Relaxed structures: P42/mnm RuO2(100) on I4/mmm ZrAl3(001)

6 cells of RuO2(100) on 5 of ZrAl3(001), with [001] along [2-10]; the film is strained by −0.1% and −4.3% in the plane and +2.5% along its normal. The learned potential PET-MAD placed the film on the substrate, for up to three pairs of terminations. DFT then relaxed up to 6 Å on each side of the interface, with the rest of the substrate held and the rest of the film rigid, and the same atoms of each slab alone.

The interface (60 Al, 72 O, 36 Ru and 20 Zr atoms), relaxed in r2SCAN+rVV10:
188
Lattice="3.994 7.988 0 -7.988 3.994 0 0 0 43.2" pbc="T T F"
Al -0.006 1.996 6.62
Al -5.994 3.993 6.622
Al -2 3.993 6.622
Al 1.994 3.993 6.622
Al -4 5.99 6.62
Al -0.006 5.99 6.62
Al -2 7.987 6.622
Al 1.994 7.987 6.622
Al -4 9.984 6.62
Al -0.006 9.984 6.62
Al -3.999 3.994 8.725
Al -0.005 3.994 8.725
Al -3.999 7.988 8.725
Al -0.005 7.988 8.725
Al 3.989 7.988 8.725
Zr -2.001 1.996 8.821
Zr -5.995 5.99 8.821
Zr -2.001 5.99 8.821
Zr 1.993 5.99 8.821
Zr -2.001 9.984 8.821
Al -0.003 1.997 10.855
Al -5.995 3.994 10.854
Al -2.001 3.994 10.854
Al 1.994 3.994 10.854
Al -3.998 5.99 10.855
Al -0.003 5.991 10.855
Al -2.001 7.988 10.854
Al 1.994 7.988 10.854
Al -3.998 9.985 10.855
Al -0.004 9.985 10.855
Zr -1.997 1.997 12.873
Zr -5.991 5.991 12.873
Zr -1.997 5.991 12.873
Zr 1.997 5.991 12.873
Zr -1.997 9.985 12.873
Al 0 0 12.985
Al -3.994 3.994 12.985
Al 0 3.994 12.985
Al -3.994 7.988 12.985
Al 0 7.988 12.985
Al -3.994 1.997 15.127
Al 0 1.997 15.127
Al -5.991 3.994 15.127
Al -1.997 3.994 15.127
Al 1.997 3.994 15.127
Al -3.994 5.991 15.127
Al 0 5.991 15.127
Al -1.997 7.988 15.127
Al 1.997 7.988 15.127
Al -3.994 9.985 15.127
Al 1.996 5.989 17.242
Al -2.006 9.989 17.238
Zr 0.014 0.028 17.3
Al -1.999 1.999 17.326
Al -5.976 5.981 17.283
Al -2.012 5.979 17.292
Zr -3.998 7.978 17.326
Zr -3.987 3.967 17.392
Zr -0.004 3.998 17.396
Zr -0.022 8.002 17.381
Al -3.953 9.999 19.287
Al 0.074 1.955 19.447
Al -0.005 6.009 19.385
Al 2.034 7.915 19.356
Al -6.023 3.921 19.452
Al -4.102 5.997 19.469
Al -2.066 7.949 19.491
Al -5.933 8.071 19.475
Al -3.946 1.996 19.617
Al -2.1 4.069 19.584
Al 2.2 6.054 21.346
Al -1.178 1.177 21.537
Zr -0.048 4.23 21.648
Al -5.71 5.434 21.665
Zr 0.058 7.802 21.697
Al -2.699 6.005 21.842
Al -2.497 9.134 21.86
O -4.202 9.728 22.192
O -6.58 6.771 22.461
Zr -3.396 3.166 22.558
O -0.996 6.091 22.657
O -1.446 2.558 22.779
O -5.548 4.085 22.865
Zr -4.999 7.981 23.328
O 0.479 7.788 23.616
Zr -3.543 11.355 23.661
Ru 0.859 5.885 23.81
Ru 2.266 8.614 23.838
Ru -1.34 10.026 23.848
Ru -3.988 5.302 23.882
Ru -2.422 7.519 23.924
Ru 0.118 3.256 24.06
O 0.14 1.256 24.602
O -3.712 3.315 24.617
O 2.668 6.623 24.586
O 1.591 4.219 24.841
O -2.573 5.912 25.013
O -3.88 8.343 25.06
O -1.275 8.621 25.11
O -1.092 3.656 25.441
O -2.63 10.975 25.44
O -5.31 5.817 25.486
O 0.042 6.309 25.64
O 1.426 9.071 25.643
Ru -2.643 2.853 26.379
Ru -6.74 4.81 26.387
Ru -1.436 5.316 26.442
Ru -5.296 7.535 26.416
Ru -4.125 9.983 26.365
Ru -0.047 8.09 26.473
O 3.76 7.791 27.227
O 1.153 2.578 27.267
O -1.524 7.11 27.326
O -0.161 9.886 27.268
O -2.969 4.51 27.351
O 2.408 5.205 27.372
O -2.856 9.469 27.742
O -1.508 2.193 27.798
O -5.595 4.207 27.768
O -0.232 4.825 27.832
O -4.182 6.837 27.796
O 1.113 7.514 27.828
Ru -0.069 3.114 28.706
Ru -4.123 5.122 28.711
Ru 1.223 5.787 28.734
Ru -2.743 7.766 28.697
Ru 2.585 8.434 28.693
Ru -1.424 10.453 28.667
O 0.017 1.399 29.648
O -3.978 3.396 29.648
O 1.348 4.062 29.648
O -2.646 6.059 29.648
O 2.679 6.725 29.648
O -1.315 8.722 29.648
O -1.316 3.735 30.038
O -5.31 5.732 30.038
O 0.015 6.397 30.038
O -3.979 8.394 30.038
O 1.346 9.06 30.038
O -2.647 11.057 30.038
Ru -2.735 2.769 30.991
Ru -6.729 4.766 30.991
Ru -1.403 5.431 30.991
Ru -5.397 7.428 30.991
Ru -0.072 8.094 30.991
Ru -4.066 10.091 30.991
O 1.15 2.491 31.91
O -2.844 4.488 31.91
O 2.481 5.153 31.91
O -1.513 7.15 31.91
O 3.812 7.816 31.91
O -0.182 9.813 31.91
O -1.514 2.16 32.37
O -5.508 4.157 32.37
O -0.183 4.823 32.37
O -4.177 6.82 32.37
O 1.148 7.485 32.37
O -2.846 9.482 32.37
Ru -0.058 3.096 33.291
Ru -4.052 5.093 33.291
Ru 1.273 5.759 33.291
Ru -2.721 7.756 33.291
Ru 2.604 8.421 33.291
Ru -1.39 10.418 33.291
O 0.072 1.367 34.211
O -3.922 3.364 34.211
O 1.404 4.03 34.211
O -2.591 6.027 34.211
O 2.735 6.692 34.211
O -1.259 8.689 34.211
O -1.234 3.683 34.72
O -5.228 5.68 34.72
O 0.097 6.346 34.72
O -3.897 8.343 34.72
O 1.428 9.008 34.72
O -2.566 11.005 34.72
Ru -2.786 2.795 35.588
Ru -6.78 4.792 35.588
Ru -1.455 5.458 35.588
Ru -5.449 7.455 35.588
Ru -0.123 8.121 35.588
Ru -4.117 10.118 35.588
O -2.606 4.37 36.6
O -6.6 6.367 36.6
O -1.275 7.032 36.6
O -5.269 9.03 36.6
O 0.057 9.695 36.6
O -3.937 11.692 36.6

The strained slab of P42/mnm RuO2(100) alone (72 O and 36 Ru atoms), relaxed in r2SCAN+rVV10:
108
Lattice="3.994 7.988 0 -7.988 3.994 0 0 0 26.88" pbc="T T F"
O -1.259 2.104 6.736
O -5.245 4.103 6.73
O 0.091 4.76 6.728
O -3.919 6.764 6.735
O 1.412 7.43 6.73
O -2.571 9.421 6.73
Ru -0.131 3.206 7.753
Ru -4.128 5.205 7.754
Ru 1.2 5.871 7.752
Ru -2.792 7.866 7.753
Ru 2.528 8.533 7.755
Ru -1.461 10.531 7.753
O 0.106 1.424 8.607
O -3.886 3.422 8.605
O 1.435 4.088 8.607
O -2.556 6.082 8.604
O 2.771 6.748 8.602
O -1.227 8.749 8.608
O -1.255 3.768 9.14
O -5.248 5.767 9.144
O 0.076 6.433 9.14
O -3.917 8.428 9.14
O 1.409 9.094 9.145
O -2.586 11.092 9.14
Ru -2.734 2.845 10.054
Ru -6.728 4.842 10.053
Ru -1.401 5.506 10.052
Ru -5.398 7.506 10.053
Ru -0.073 8.171 10.053
Ru -4.064 10.166 10.052
O -1.554 7.246 10.95
O 1.111 2.587 10.953
O -2.882 4.585 10.952
O 2.442 5.25 10.951
O 3.775 7.911 10.952
O -0.22 9.908 10.954
O -1.551 2.253 11.444
O -5.546 4.25 11.444
O -0.217 4.915 11.441
O -4.214 6.912 11.442
O 1.111 7.579 11.443
O -2.88 9.575 11.441
Ru -0.095 3.19 12.356
Ru -4.089 5.187 12.356
Ru 1.236 5.853 12.356
Ru -2.758 7.849 12.356
Ru 2.567 8.514 12.356
Ru -1.427 10.512 12.357
O 0.014 1.47 13.296
O -3.98 3.467 13.296
O 1.346 4.133 13.296
O -2.648 6.13 13.296
O 2.677 6.795 13.296
O -1.317 8.793 13.296
O -1.318 3.805 13.687
O -5.312 5.802 13.687
O 0.013 6.468 13.687
O -3.981 8.465 13.687
O 1.345 9.131 13.687
O -2.65 11.128 13.687
Ru -2.737 2.84 14.639
Ru -6.731 4.837 14.639
Ru -1.405 5.502 14.639
Ru -5.399 7.499 14.639
Ru -0.074 8.165 14.639
Ru -4.068 10.162 14.639
O 1.148 2.562 15.559
O -2.846 4.558 15.559
O 2.479 5.224 15.559
O -1.515 7.221 15.559
O 3.81 7.887 15.559
O -0.184 9.884 15.559
O -1.516 2.231 16.018
O -5.51 4.228 16.018
O -0.185 4.894 16.018
O -4.179 6.891 16.018
O 1.146 7.556 16.018
O -2.848 9.553 16.018
Ru -0.06 3.167 16.939
Ru -4.054 5.164 16.939
Ru 1.271 5.83 16.939
Ru -2.723 7.827 16.939
Ru 2.602 8.492 16.939
Ru -1.392 10.489 16.939
O 0.07 1.438 17.859
O -3.924 3.435 17.859
O 1.402 4.1 17.859
O -2.593 6.097 17.859
O 2.733 6.763 17.859
O -1.261 8.76 17.859
O -1.236 3.754 18.368
O -5.23 5.751 18.368
O 0.095 6.416 18.368
O -3.899 8.414 18.368
O 1.426 9.079 18.368
O -2.568 11.076 18.368
Ru -2.788 2.866 19.236
Ru -6.782 4.863 19.236
Ru -1.457 5.529 19.236
Ru -5.451 7.526 19.236
Ru -0.125 8.191 19.236
Ru -4.119 10.188 19.236
O -2.608 4.441 20.248
O -6.602 6.438 20.248
O -1.277 7.103 20.248
O -5.271 9.1 20.248
O 0.055 9.766 20.248
O -3.939 11.763 20.248

The interface (60 Al, 72 O, 36 Ru and 20 Zr atoms), relaxed in r2SCAN+rVV10:
188
Lattice="3.994 7.988 0 -7.988 3.994 0 0 0 43.2" pbc="T T F"
Al -2 1.998 6.729
Al -5.994 5.992 6.729
Al -2 5.992 6.729
Al 1.994 5.992 6.729
Al -2 9.986 6.729
Zr -3.996 3.992 6.902
Zr -0.002 3.992 6.902
Zr -3.996 7.986 6.902
Zr -0.002 7.986 6.902
Zr 3.993 7.986 6.902
Al -3.994 1.996 8.856
Al 0 1.996 8.856
Al -5.99 3.995 8.856
Al -1.996 3.995 8.856
Al -3.994 5.99 8.856
Al 0 5.99 8.856
Al -5.99 7.989 8.856
Al -1.996 7.989 8.856
Al 1.998 7.989 8.856
Al -3.994 9.984 8.856
Zr -7.984 3.992 10.873
Zr -3.99 3.992 10.873
Zr 0.004 3.992 10.873
Zr -3.99 7.986 10.873
Zr 0.004 7.986 10.873
Al -1.994 1.995 11.042
Al -5.988 5.989 11.042
Al -1.994 5.989 11.042
Al 2 5.989 11.042
Al -1.994 9.983 11.042
Al -3.994 1.997 13.131
Al 0 1.997 13.131
Al -5.991 3.994 13.131
Al -1.997 3.994 13.131
Al 1.997 3.994 13.131
Al -3.994 5.991 13.131
Al 0 5.991 13.131
Al -1.997 7.988 13.131
Al 1.997 7.988 13.131
Al -3.994 9.985 13.131
Al 0 0 15.273
Al -3.994 3.994 15.273
Al 0 3.994 15.273
Al -3.994 7.988 15.273
Al 0 7.988 15.273
Zr -1.997 1.997 15.385
Zr -5.991 5.991 15.385
Zr -1.997 5.991 15.385
Zr 1.997 5.991 15.385
Zr -1.997 9.985 15.385
Al -3.992 2.024 17.423
Al 0.016 1.999 17.43
Al -5.996 3.986 17.431
Al -1.993 3.991 17.402
Al -4.015 5.967 17.411
Al 0.016 5.99 17.386
Al -5.989 7.986 17.419
Al -2.004 7.994 17.393
Al 2.013 8.006 17.412
Al -3.998 9.993 17.419
Zr -1.998 6.009 19.36
Zr 1.986 6.046 19.444
Al 0.005 7.998 19.43
Zr -1.948 2.041 19.469
Al 0.074 4.029 19.486
Zr -5.969 5.965 19.465
Al -4.033 7.963 19.486
Zr -2.024 9.935 19.458
Al -7.974 3.999 19.571
Al -3.996 3.994 19.599
Al 0.026 9.802 21.433
Al -1.809 4.168 21.473
Al 0.064 2.155 21.713
Al -6.213 3.554 21.689
Al -0.146 6.289 21.677
Al -4.3 9.619 21.655
Al 2.087 7.968 21.879
Al -2.843 7.176 21.977
O -0.696 0.987 22.813
O 1.265 2.823 22.827
Al -4.297 4.996 22.88
O -1.267 7.193 22.854
O -2.784 4.12 22.969
O -5.3 9.079 23.02
O -0.206 9.867 23.166
Al 1.08 4.517 23.611
Ru -4.727 7.205 23.682
Ru -6.579 4.738 23.815
Ru -1.15 5.225 23.785
Ru 0.346 8.047 23.808
Ru -2.367 2.286 23.931
Ru -3.552 10.075 24.05
O -4.781 5.347 24.599
O 0.549 6.131 24.593
O -0.875 3.429 24.697
O -3.408 8.183 24.731
O -2.145 11.024 24.801
O 1.823 8.67 24.936
O 1.758 3.875 25.162
O -3.386 3.078 25.329
O 0.387 1.212 25.441
O -2.253 5.842 25.393
O 3.158 6.488 25.401
O -0.883 8.609 25.445
Ru 0.266 2.948 26.243
Ru -2.345 7.614 26.227
Ru -3.677 4.81 26.251
Ru 1.643 5.584 26.272
Ru 2.984 8.207 26.337
Ru -0.953 10.379 26.256
O 0.135 4.709 27.128
O -3.835 6.615 27.085
O -2.471 9.377 27.105
O -1.167 1.999 27.177
O -5.201 4.067 27.229
O 1.484 7.286 27.209
O -6.516 6.383 27.616
O -1.198 7.019 27.637
O -5.139 8.975 27.621
O -2.484 4.323 27.664
O 0.173 9.677 27.657
O -3.815 11.664 27.68
Ru -5.034 7.264 28.535
Ru -2.369 2.613 28.57
Ru -6.379 4.642 28.582
Ru -1.045 5.288 28.554
Ru 0.274 7.944 28.556
Ru -3.686 9.931 28.555
O -0.933 3.563 29.504
O -4.927 5.56 29.504
O 0.399 6.225 29.504
O -3.595 8.222 29.504
O 1.73 8.888 29.504
O -2.264 10.885 29.504
O 0.397 1.238 29.895
O -3.597 3.235 29.895
O 1.729 3.901 29.895
O -2.265 5.898 29.895
O 3.06 6.563 29.895
O -0.934 8.56 29.895
Ru 0.31 2.935 30.847
Ru -3.684 4.932 30.847
Ru 1.641 5.598 30.847
Ru -2.353 7.595 30.847
Ru 2.973 8.26 30.847
Ru -1.021 10.257 30.847
O -1.131 1.991 31.767
O -5.125 3.988 31.767
O 0.2 4.654 31.767
O -3.794 6.651 31.767
O 1.532 7.317 31.767
O -2.462 9.313 31.767
O -2.463 4.323 32.226
O -6.457 6.32 32.226
O -1.132 6.986 32.226
O -5.126 8.983 32.226
O 0.199 9.649 32.226
O -3.795 11.646 32.226
Ru -2.339 2.597 33.147
Ru -6.333 4.594 33.147
Ru -1.008 5.259 33.147
Ru -5.002 7.256 33.147
Ru 0.324 7.922 33.147
Ru -3.67 9.919 33.147
O -0.877 3.53 34.067
O -4.871 5.527 34.067
O 0.454 6.193 34.067
O -3.54 8.19 34.067
O 1.786 8.855 34.067
O -2.208 10.852 34.067
O 0.479 1.187 34.576
O -3.515 3.184 34.576
O 1.81 3.849 34.576
O -2.184 5.846 34.576
O 3.142 6.512 34.576
O -0.852 8.509 34.576
Ru 0.259 2.962 35.444
Ru -3.735 4.959 35.444
Ru 1.59 5.624 35.444
Ru -2.404 7.621 35.444
Ru 2.921 8.287 35.444
Ru -1.073 10.284 35.444
O -0.893 1.873 36.456
O -4.887 3.87 36.456
O 0.439 4.536 36.456
O -3.555 6.533 36.456
O 1.77 7.199 36.456
O -2.224 9.196 36.456
